Relaxed surfaces of LiYH4 (I41/a)

Miller indices refer to the conventional cell with roughly a = 5.0 Å, c = 10.3 Å. A slab's termination, or an adsorbate's site, needn't be the most stable one. Unless it was free, the lattice is the bulk crystal's, which may come from another functional.

A (101) slab (24 H, 6 Li and 6 Y atoms), relaxed in r2SCAN:
36
Lattice="4.9793 0 0 -2.4896 5.8307 0 0 0 28.345" pbc="T T F"
H 2.141 2.361 7.67
Li 3.559 1.605 8.439
H -1.609 4.498 8.692
H 0.721 5.756 9.032
Y 1.344 3.673 9.117
H 0.216 1.822 9.165
H 2.484 2.108 10.13
Y 1.345 0.183 10.221
H -0.137 4.092 10.671
H 2.276 4.607 10.807
Li 3.835 2.651 11.367
H 0.29 1.435 11.67
H 2.387 0.287 12.116
Li 1.256 4.819 12.376
H 2.936 2.723 13.014
H 0.484 3.494 13.462
H -2.238 5.347 13.48
Y 1.273 1.446 13.618
Y -1.273 3.837 14.727
H -0.484 1.789 14.883
H -0.252 5.767 14.865
H 2.043 2.56 15.331
Li 3.724 0.464 15.969
H 2.592 4.996 16.229
H -0.29 3.848 16.675
Li 1.145 2.633 16.978
H 2.703 0.677 17.538
H 0.137 1.192 17.674
Y -1.345 5.101 18.124
H 2.495 3.175 18.215
Y 3.635 1.611 19.228
H -0.216 3.461 19.18
H 1.769 5.358 19.313
H 1.609 0.786 19.653
Li 1.42 3.678 19.906
H 2.839 2.922 20.675

A (112) slab (32 H, 8 Li and 8 Y atoms), relaxed in r2SCAN with the first 18 atoms held:
48
Lattice="6.34 0 0 0 7.0418 0 0 0 26.3504" pbc="T T F"
H 3.025 2.455 11.619
Li 4.014 0.88 11.711
Y 0.844 2.641 11.711
Y 4.014 4.401 11.711
Li 0.844 6.162 11.711
H 1.834 4.587 11.804
H 5.583 5.689 12.535
H 1.309 0.694 12.59
H 5.377 3.113 12.844
H 3.867 0.408 13.506
H 1.595 2.826 13.761
H 3.661 4.874 13.815
H 1.07 5.976 14.547
Y 2.059 0.88 14.639
Li 5.229 2.641 14.639
Li 2.059 4.401 14.639
Y 5.229 6.162 14.639
H 6.218 1.066 14.732
H 1.145 0.148 7.679
H 5.478 2.69 7.94
H 1.597 4.404 7.997
H 4.856 5.925 8.365
H 3.634 1.01 8.582
Li 6.061 4.271 8.575
Li 2.603 2.746 8.652
Y 5.816 0.832 8.846
Y 2.645 6.097 8.793
H 1.214 1.938 9.664
H 3.237 4.22 9.711
H 0.83 6.471 9.93
H 5.811 3.898 10.545
H 3.629 6.387 10.723
H 5.607 1.321 10.935
H 3.637 2.2 15.416
H 5.614 4.175 15.628
H 3.432 6.664 15.805
H 2.074 4.091 16.421
H 6.007 6.342 16.64
H 1.689 1.583 16.686
Y 3.428 2.689 17.504
Y 0.258 4.466 17.557
Li 0.3 0.775 17.699
H 5.609 2.511 17.768
Li 3.183 6.291 17.775
H 4.387 4.638 17.986
H 3.766 0.83 18.41
H 1.306 6.158 18.354
H 1.759 3.373 18.672

A (100) slab (40 H, 10 Li and 10 Y atoms), relaxed in r2SCAN with the first 20 atoms held:
60
Lattice="4.9793 0 0 0 10.545 0 0 0 27.3428" pbc="T T F"
H 0.203 2.192 11.961
H 2.692 8.353 11.961
H 4.514 4.828 12.224
H 2.024 5.717 12.224
H 2.955 0.444 12.629
H 0.466 10.101 12.629
H 2.287 3.08 12.892
H 4.777 7.465 12.892
Y 1.245 1.318 13.671
Li 3.734 3.954 13.671
Li 1.245 6.591 13.671
Y 3.734 9.227 13.671
H 0.203 3.08 14.451
H 2.692 7.465 14.451
H 4.514 0.444 14.714
H 2.024 10.101 14.714
H 2.955 4.828 15.119
H 0.466 5.717 15.119
H 2.287 2.192 15.382
H 4.777 8.353 15.382
H 2.159 3.08 7.922
H 4.648 7.465 7.922
H 3.581 0.769 7.96
H 1.092 9.776 7.96
Y 1.422 1.269 8.718
Y 3.911 9.276 8.718
Li 3.552 3.596 8.929
Li 1.062 6.949 8.929
H 0.168 2.884 9.522
H 2.657 7.661 9.522
H 4.971 0.146 9.958
H 2.481 10.399 9.958
H 2.953 4.833 10.147
H 0.463 5.712 10.147
H 2.452 2.296 10.313
H 4.941 8.249 10.313
Li 3.808 1.166 11.116
Li 1.319 9.379 11.116
Y 1.237 3.945 11.172
Y 3.726 6.6 11.172
Li 3.66 1.166 16.227
Y 1.253 3.945 16.171
Y 3.743 6.6 16.171
Li 1.171 9.379 16.227
H 0.038 2.296 17.03
H 2.527 8.249 17.03
H 4.516 4.833 17.195
H 2.026 5.712 17.195
H 2.498 0.146 17.385
H 0.009 10.399 17.385
H 2.322 2.884 17.821
H 4.812 7.661 17.821
Li 3.917 3.596 18.414
Li 1.428 6.949 18.414
Y 1.068 1.269 18.624
Y 3.558 9.276 18.624
H 3.888 0.769 19.383
H 0.331 3.08 19.421
H 2.821 7.465 19.421
H 1.398 9.776 19.383

A (123) slab (48 H, 12 Li and 12 Y atoms), relaxed in r2SCAN with the first 28 atoms held:
72
Lattice="6.34 0 0 -1.9553 10.961 0 0 0 27.1072" pbc="T T F"
H 1.675 0.349 11.412
Li -0.133 4.5 11.437
Li 3.037 2.804 11.908
H 1.229 6.955 11.933
H 3.501 4.556 12.333
Y -0.133 1.107 12.378
H 4.026 1.311 12.417
H -0.487 8.91 12.398
H 1.435 2.568 12.828
H 3.262 10.168 12.809
Y 1.082 10.372 12.848
H 3.787 6.923 12.893
H -0.281 4.524 13.293
Li 4.252 8.675 13.318
H 1.229 0.169 13.814
Li 1.082 6.979 13.789
H 1.546 8.731 14.215
H 5.853 2.125 14.279
Y 4.252 5.282 14.259
H 2.071 5.486 14.298
H 3.262 3.382 14.69
Y 1.082 3.586 14.729
H -0.52 6.744 14.709
H 3.787 0.137 14.774
Li 4.252 1.889 15.2
H 4.104 8.699 15.174
Li 1.082 0.193 15.67
H -0.726 4.344 15.695
H 3.177 2.879 7.789
H -0.413 3.849 8.233
H 3.945 0.166 8.629
H 0.638 1.709 8.676
Li 5.031 5.332 8.761
Y 4.782 2.071 9.042
Y 1.616 3.598 9.042
H 4.369 6.913 9.193
H -0.992 9.534 9.317
H 1.187 6.098 9.383
Li 2.057 0.107 9.499
H 3.627 4.401 9.577
Li 3.22 9.779 9.884
H 2.857 2.202 10.098
H 5.345 0.584 10.495
Y -0.337 7.884 10.513
H -0.26 2.842 10.666
H 1.35 9.356 10.775
H 1.693 4.397 10.961
H 5.224 5.893 10.951
Y 3.058 6.163 10.959
H 3.938 8.194 10.971
H 5.595 0.296 16.146
H 1.395 7.46 16.136
Y 2.275 9.491 16.149
H 0.109 9.761 16.156
H 3.983 6.298 16.332
H 1.209 1.851 16.441
H 1.944 4.109 16.613
Y -0.67 7.77 16.594
H 4.432 2.491 17.009
Li 2.113 5.875 17.223
H 3.662 0.292 17.53
Li 5.231 4.586 17.608
H 4.146 9.556 17.724
H -0.015 6.12 17.79
H 0.964 8.741 17.914
Y 5.673 1.095 18.065
Y 2.507 2.622 18.065
Li 0.302 10.322 18.346
H 0.31 2.984 18.431
H 3.343 4.527 18.478
H 1.361 0.844 18.874
H 4.111 1.814 19.318

A (213) slab (48 H, 12 Li and 12 Y atoms), relaxed in r2SCAN with the first 28 atoms held:
72
Lattice="6.34 0 0 1.9553 10.961 0 0 0 27.4521" pbc="T T F"
Li 2.8 1.763 11.61
H 1.437 6.699 11.802
H 2.947 9.483 11.887
Li 5.97 3.459 12.08
H 1.198 1.087 12.278
H 4.98 5.001 12.412
Y 2.8 5.155 12.55
H 5.505 8.962 12.694
H 3.264 3.045 12.877
Y 5.97 6.852 13.021
H 3.789 7.006 13.159
H 7.571 10.92 13.293
Li 2.8 8.548 13.491
H 5.822 2.524 13.684
H 0.992 5.308 13.769
Li 5.97 10.245 13.961
H 7.538 7.873 14.159
H 3.025 0.826 14.293
Y 0.844 0.98 14.431
H 3.55 4.787 14.575
H 3.264 9.831 14.758
Y 4.014 2.677 14.902
H 1.834 2.831 15.04
H 5.616 6.745 15.174
Li 0.844 4.373 15.372
H 5.377 1.133 15.65
H 5.822 9.31 15.565
Li 4.014 6.07 15.842
H 3.218 1.524 7.605
H 3.152 4.116 8.113
H 6.761 2.532 8.413
Li 1.734 1.181 8.522
Y 4.556 2.609 8.787
H 1.182 6.354 8.943
H 5.575 4.555 9.079
H 4.957 0.526 9.264
Y 1.409 4.312 9.32
H 3.576 7.975 9.518
Li 4.486 6.125 9.599
H 3.367 10.804 9.816
H 2.661 2.522 9.921
Li 1.746 7.627 10.077
H 3.17 5.039 10.419
H 6.977 9.177 10.501
Y 4.788 9.307 10.694
H 5.497 2.292 10.755
H 5.265 7.232 11.007
Y 5.943 0.106 11.129
H 3.779 0.202 11.426
H 1.201 4.14 11.446
H 5.613 3.692 16.007
H 3.035 7.63 16.026
Y 7.211 7.726 16.323
H 1.55 0.6 16.445
H 1.318 5.54 16.697
Y 3.981 9.486 16.758
H 3.644 2.793 17.033
H 1.793 9.616 16.951
Li 5.068 0.205 17.375
H 4.153 5.311 17.531
H 5.403 7.989 17.636
Li 2.328 1.707 17.853
H 5.193 10.819 17.934
Y 5.405 3.52 18.132
H 1.857 7.307 18.189
H 1.239 3.277 18.373
H 5.632 1.478 18.509
Y 2.258 5.223 18.665
Li 5.08 6.651 18.93
H 6.394 5.301 19.039
H 3.662 3.716 19.339
H 3.597 6.308 19.847

A (101) slab (48 H, 12 Li and 12 Y atoms), relaxed in r2SCAN with the first 28 atoms held:
72
Lattice="4.9793 0 0 0 11.6615 0 0 0 29.1391" pbc="T T F"
Li 3.734 0.387 12.153
Li 1.245 6.217 12.153
H 2.692 5.094 12.484
H 0.203 10.925 12.484
H 4.777 3.894 12.947
H 2.287 9.724 12.947
Li 1.245 2.771 13.278
Li 3.734 8.601 13.278
H 2.955 0.559 13.835
H 0.466 6.39 13.835
H 0.466 1.362 14.214
H 2.955 7.193 14.214
H 2.692 3.228 14.356
Y 3.734 5.154 14.404
H 0.203 9.059 14.356
Y 1.245 10.985 14.404
Y 3.734 1.707 15.529
Y 1.245 7.538 15.529
H 4.777 3.634 15.577
H 2.287 9.464 15.577
H 2.024 5.5 15.719
H 4.514 11.331 15.719
H 2.024 0.472 16.099
H 4.514 6.303 16.099
Li 1.245 4.091 16.655
Li 3.734 9.922 16.655
H 2.692 2.968 16.987
H 0.203 8.799 16.987
Li 1.258 8.004 8.138
H 2.977 8.348 8.301
H 0.254 6.54 8.46
Li 3.638 10.28 9.046
H 1.978 11.166 9.11
H 0.181 8.955 9.236
Li 1.136 5.211 9.322
H 3.208 2.262 9.479
H 0.541 3.479 9.659
H 2.92 5.321 9.672
Y 1.228 1.402 9.996
Y 3.889 7.357 10.014
H 4.887 11.366 10.106
H 3.282 9.375 10.543
H 1.803 7.534 10.721
H 4.967 5.608 10.917
Y 3.779 3.762 11.026
Y 1.208 9.809 10.984
H 2.092 0.088 11.396
H 4.715 1.869 11.448
H 2.051 2.583 11.585
H 4.79 8.152 11.781
H 2.354 7.794 17.345
Li 1.257 0.374 17.712
Li 3.586 6.434 17.737
H 4.458 1.389 17.805
H 2.627 10.43 18.096
H 0.208 4.337 18.325
H 2.53 4.936 18.326
H 0.219 10.695 18.395
H 0.129 6.932 18.724
Y 1.255 8.831 18.917
H 2.344 1.171 18.96
Y 3.512 3.085 19.003
H 2.494 7.092 19.52
Y 3.708 11.364 19.661
H 4.131 9.195 19.793
Y 1.211 5.465 19.888
H 1.759 3.44 20.198
H 3.959 4.992 20.385
Li 3.96 7.469 20.408
H 1.861 10.41 20.376
H 4.157 1.615 20.472
H 0.729 7.382 20.889
